Relaxed structures from a DFT study of H2S adsorbed on fluorinated hexagonal La2O3(0001), with 15.0 F per nm²

They can include metastable forms and reference structures, such as a clean host or a free molecule. Learned potentials proposed many of the starting structures, and made any amorphous part.

A slab (F18H2La36O45S), relaxed in r2SCAN+rVV10 with the first 45 atoms held:
102
Lattice="11.7859 0 0 -5.893 10.2069 0 0 0 28" pbc="T T F"
O 1.963 1.134 5
O 5.891 1.134 5
O 9.82 1.134 5
O -0.001 4.536 5
O 3.927 4.536 5
O 7.856 4.536 5
O -1.966 7.938 5
O 1.963 7.938 5
O 5.891 7.938 5
La -0.001 2.267 5.603
La 3.928 2.267 5.603
La 7.856 2.267 5.603
La -1.965 5.67 5.603
La 1.963 5.67 5.603
La 5.892 5.67 5.603
La -3.93 9.072 5.603
La -0.001 9.072 5.603
La 3.928 9.072 5.603
O 3.926 0 7.106
O 7.855 0 7.106
O 11.784 0 7.106
O 1.962 3.402 7.106
O 5.891 3.402 7.106
O 9.82 3.402 7.106
O -0.002 6.805 7.106
O 3.926 6.805 7.106
O 7.855 6.805 7.106
La 1.96 1.131 8.585
La 5.888 1.131 8.585
La 9.817 1.131 8.585
La -0.005 4.533 8.585
La 3.924 4.533 8.585
La 7.853 4.533 8.585
La -1.969 7.936 8.585
La 1.96 7.936 8.585
La 5.888 7.936 8.585
O -0.004 2.265 9.241
O 3.924 2.265 9.241
O 7.853 2.265 9.241
O -1.968 5.668 9.241
O 1.96 5.668 9.241
O 5.889 5.668 9.241
O -3.933 9.07 9.241
O -0.004 9.07 9.241
O 3.924 9.07 9.241
O 2.006 1.1 10.956
O -2.031 7.899 10.977
O 5.875 7.995 10.975
O 9.707 1.039 11.11
O 5.889 1.28 11.118
O 3.963 4.523 11.142
O 7.941 4.481 11.148
O -0.011 4.568 11.119
O 1.981 7.91 11.135
La 0.022 2.174 11.745
La 7.881 2.248 11.735
La 3.815 2.257 11.674
La 1.971 5.637 11.742
La -1.913 5.742 11.72
La 5.968 5.788 11.715
La 3.941 8.983 11.698
La -3.932 9.086 11.735
La -0.101 9.102 11.748
O 1.742 3.007 13.179
O -0.298 7.227 13.228
O 4.457 6.736 13.258
O -4.074 7.219 13.392
O -2.145 10.015 13.372
O -5.593 10.2 13.388
O -1.307 2.859 13.533
O 1.172 9.952 13.535
F 6.172 4.341 13.659
F 4.311 2.548 14.083
O 1.937 5.697 14.142
F -2.114 5.351 14.216
F 3.652 9.21 14.164
F 7.831 2.412 14.284
La 2.168 1.193 14.761
La 0.158 4.291 14.82
La -2.08 7.811 14.777
La 1.598 7.895 14.831
La 5.827 8.134 14.783
La 3.977 4.921 14.909
La 5.92 1.015 15.122
La 9.938 1.222 15.103
La 7.796 4.569 15.542
F -3.921 9.139 15.635
F 0.225 2.099 15.856
F 2.326 3.58 15.924
F 5.931 5.984 15.907
F -0.132 6.397 15.922
F -0.263 8.997 15.893
F 3.548 7.071 15.967
F 7.952 0.447 16.235
F 5.938 3.239 16.174
F 3.901 0.903 16.282
F 9.692 3.375 16.268
F 5.178 9.784 16.305
F -3.184 6.528 16.429
S 7.63 4.442 18.705
H 7.872 3.126 18.82
H 8.931 4.752 18.83

A slab (F18H2La36O45S), relaxed in r2SCAN+rVV10 with the first 45 atoms held:
102
Lattice="11.7859 0 0 -5.893 10.2069 0 0 0 28" pbc="T T F"
O 1.963 1.134 5
O 5.891 1.134 5
O 9.82 1.134 5
O -0.001 4.536 5
O 3.927 4.536 5
O 7.856 4.536 5
O -1.966 7.938 5
O 1.963 7.938 5
O 5.891 7.938 5
La -0.001 2.267 5.603
La 3.928 2.267 5.603
La 7.856 2.267 5.603
La -1.965 5.67 5.603
La 1.963 5.67 5.603
La 5.892 5.67 5.603
La -3.93 9.072 5.603
La -0.001 9.072 5.603
La 3.928 9.072 5.603
O 3.926 0 7.106
O 7.855 0 7.106
O 11.784 0 7.106
O 1.962 3.402 7.106
O 5.891 3.402 7.106
O 9.82 3.402 7.106
O -0.002 6.805 7.106
O 3.926 6.805 7.106
O 7.855 6.805 7.106
La 1.96 1.131 8.585
La 5.888 1.131 8.585
La 9.817 1.131 8.585
La -0.005 4.533 8.585
La 3.924 4.533 8.585
La 7.853 4.533 8.585
La -1.969 7.936 8.585
La 1.96 7.936 8.585
La 5.888 7.936 8.585
O -0.004 2.265 9.241
O 3.924 2.265 9.241
O 7.853 2.265 9.241
O -1.968 5.668 9.241
O 1.96 5.668 9.241
O 5.889 5.668 9.241
O -3.933 9.07 9.241
O -0.004 9.07 9.241
O 3.924 9.07 9.241
O 2.005 1.101 10.957
O -2.033 7.898 10.976
O 5.875 7.995 10.975
O 9.707 1.039 11.111
O 5.89 1.28 11.117
O 3.964 4.524 11.146
O 7.942 4.477 11.148
O -0.012 4.566 11.119
O 1.983 7.91 11.134
La 0.023 2.175 11.747
La 7.88 2.245 11.738
La 3.816 2.257 11.672
La 1.968 5.638 11.744
La -1.913 5.742 11.718
La 5.971 5.787 11.713
La 3.941 8.984 11.695
La -3.931 9.087 11.732
La -0.101 9.101 11.746
O 1.745 3.013 13.179
O -0.298 7.221 13.222
O 4.468 6.731 13.263
O -4.072 7.219 13.385
O -2.143 10.014 13.37
O -5.586 10.2 13.393
O -1.302 2.853 13.542
O 1.168 9.951 13.53
F 6.19 4.343 13.663
F 4.32 2.546 14.078
O 1.941 5.705 14.145
F -2.117 5.345 14.219
F 3.661 9.21 14.158
F 7.837 2.401 14.302
La 2.173 1.193 14.759
La 0.164 4.293 14.822
La -2.077 7.808 14.767
La 1.605 7.908 14.842
La 5.836 8.13 14.779
La 3.981 4.921 14.901
La 5.924 1.011 15.128
La 9.949 1.217 15.115
La 7.803 4.56 15.549
F -3.913 9.14 15.633
F 0.235 2.1 15.86
F 2.333 3.584 15.923
F 5.933 5.979 15.928
F -0.131 6.4 15.92
F -0.273 8.995 15.892
F 3.554 7.07 15.972
F 7.96 0.356 16.196
F 5.93 3.244 16.17
F 3.904 0.91 16.282
F 9.695 3.374 16.271
F 5.19 9.775 16.309
F -3.193 6.539 16.422
S 7.621 4.422 18.721
H 6.586 5.278 18.685
H 8.509 5.428 18.799

A slab (F18H2La36O45S), relaxed in r2SCAN+rVV10 with the first 45 atoms held:
102
Lattice="11.7859 0 0 -5.893 10.2069 0 0 0 28" pbc="T T F"
O 1.963 1.134 5
O 5.891 1.134 5
O 9.82 1.134 5
O -0.001 4.536 5
O 3.927 4.536 5
O 7.856 4.536 5
O -1.966 7.938 5
O 1.963 7.938 5
O 5.891 7.938 5
La -0.001 2.267 5.603
La 3.928 2.267 5.603
La 7.856 2.267 5.603
La -1.965 5.67 5.603
La 1.963 5.67 5.603
La 5.892 5.67 5.603
La -3.93 9.072 5.603
La -0.001 9.072 5.603
La 3.928 9.072 5.603
O 3.926 0 7.106
O 7.855 0 7.106
O 11.784 0 7.106
O 1.962 3.402 7.106
O 5.891 3.402 7.106
O 9.82 3.402 7.106
O -0.002 6.805 7.106
O 3.926 6.805 7.106
O 7.855 6.805 7.106
La 1.96 1.131 8.585
La 5.888 1.131 8.585
La 9.817 1.131 8.585
La -0.005 4.533 8.585
La 3.924 4.533 8.585
La 7.853 4.533 8.585
La -1.969 7.936 8.585
La 1.96 7.936 8.585
La 5.888 7.936 8.585
O -0.004 2.265 9.241
O 3.924 2.265 9.241
O 7.853 2.265 9.241
O -1.968 5.668 9.241
O 1.96 5.668 9.241
O 5.889 5.668 9.241
O -3.933 9.07 9.241
O -0.004 9.07 9.241
O 3.924 9.07 9.241
O 2.005 1.102 10.956
O -2.033 7.898 10.976
O 5.875 7.995 10.974
O 9.707 1.04 11.111
O 5.89 1.28 11.117
O 3.963 4.525 11.145
O 7.942 4.477 11.148
O -0.012 4.567 11.12
O 1.983 7.91 11.134
La 0.022 2.175 11.748
La 7.881 2.245 11.739
La 3.816 2.257 11.672
La 1.968 5.638 11.745
La -1.913 5.742 11.719
La 5.97 5.787 11.713
La 3.941 8.984 11.696
La -3.931 9.087 11.733
La -0.101 9.101 11.747
O 1.744 3.012 13.179
O -0.297 7.222 13.222
O 4.466 6.733 13.262
O -4.073 7.218 13.386
O -2.145 10.014 13.371
O -5.585 10.2 13.392
O -1.303 2.851 13.543
O 1.166 9.952 13.531
F 6.187 4.342 13.661
F 4.318 2.546 14.079
O 1.941 5.705 14.145
F -2.115 5.346 14.217
F 3.66 9.212 14.159
F 7.836 2.401 14.302
La 2.172 1.193 14.76
La 0.163 4.294 14.823
La -2.077 7.81 14.767
La 1.604 7.908 14.842
La 5.835 8.131 14.78
La 3.981 4.922 14.902
La 5.923 1.012 15.129
La 9.947 1.218 15.118
La 7.801 4.562 15.547
F -3.914 9.14 15.634
F 0.233 2.101 15.862
F 2.332 3.585 15.923
F 5.933 5.981 15.929
F -0.13 6.401 15.921
F -0.274 8.995 15.893
F 3.554 7.071 15.972
F 7.958 0.359 16.198
F 5.927 3.246 16.169
F 3.902 0.91 16.284
F 9.693 3.377 16.273
F 5.191 9.776 16.309
F -3.191 6.538 16.421
S 7.611 4.416 18.717
H 6.562 5.255 18.685
H 8.483 5.435 18.803

A slab (F18H2La36O45S), relaxed in r2SCAN+rVV10 with the first 45 atoms held:
102
Lattice="11.7859 0 0 -5.893 10.2069 0 0 0 28" pbc="T T F"
O 1.963 1.134 5
O 5.891 1.134 5
O 9.82 1.134 5
O -0.001 4.536 5
O 3.927 4.536 5
O 7.856 4.536 5
O -1.966 7.938 5
O 1.963 7.938 5
O 5.891 7.938 5
La -0.001 2.267 5.603
La 3.928 2.267 5.603
La 7.856 2.267 5.603
La -1.965 5.67 5.603
La 1.963 5.67 5.603
La 5.892 5.67 5.603
La -3.93 9.072 5.603
La -0.001 9.072 5.603
La 3.928 9.072 5.603
O 3.926 0 7.106
O 7.855 0 7.106
O 11.784 0 7.106
O 1.962 3.402 7.106
O 5.891 3.402 7.106
O 9.82 3.402 7.106
O -0.002 6.805 7.106
O 3.926 6.805 7.106
O 7.855 6.805 7.106
La 1.96 1.131 8.585
La 5.888 1.131 8.585
La 9.817 1.131 8.585
La -0.005 4.533 8.585
La 3.924 4.533 8.585
La 7.853 4.533 8.585
La -1.969 7.936 8.585
La 1.96 7.936 8.585
La 5.888 7.936 8.585
O -0.004 2.265 9.241
O 3.924 2.265 9.241
O 7.853 2.265 9.241
O -1.968 5.668 9.241
O 1.96 5.668 9.241
O 5.889 5.668 9.241
O -3.933 9.07 9.241
O -0.004 9.07 9.241
O 3.924 9.07 9.241
O 2.005 1.102 10.957
O -2.033 7.899 10.976
O 5.875 7.995 10.975
O 9.707 1.04 11.111
O 5.89 1.28 11.117
O 3.964 4.525 11.146
O 7.942 4.477 11.148
O -0.012 4.567 11.12
O 1.983 7.91 11.134
La 0.022 2.175 11.748
La 7.881 2.246 11.739
La 3.816 2.257 11.672
La 1.968 5.638 11.745
La -1.913 5.742 11.719
La 5.97 5.787 11.713
La 3.941 8.984 11.696
La -3.931 9.087 11.733
La -0.101 9.101 11.747
O 1.745 3.012 13.179
O -0.298 7.222 13.222
O 4.466 6.733 13.262
O -4.073 7.219 13.387
O -2.144 10.015 13.37
O -5.585 10.2 13.392
O -1.302 2.852 13.543
O 1.166 9.951 13.531
F 6.187 4.343 13.661
F 4.319 2.547 14.079
O 1.941 5.705 14.144
F -2.115 5.346 14.217
F 3.66 9.213 14.159
F 7.836 2.402 14.302
La 2.172 1.193 14.759
La 0.163 4.294 14.823
La -2.077 7.809 14.767
La 1.604 7.908 14.842
La 5.835 8.132 14.78
La 3.981 4.922 14.901
La 5.923 1.012 15.129
La 9.947 1.219 15.119
La 7.802 4.563 15.548
F -3.914 9.14 15.634
F 0.234 2.101 15.862
F 2.332 3.585 15.923
F 5.933 5.982 15.928
F -0.13 6.401 15.92
F -0.274 8.996 15.893
F 3.554 7.071 15.972
F 7.958 0.361 16.2
F 5.928 3.247 16.17
F 3.903 0.911 16.284
F 9.695 3.378 16.272
F 5.191 9.776 16.309
F -3.189 6.538 16.422
S 7.609 4.404 18.717
H 6.532 5.208 18.687
H 8.446 5.451 18.816
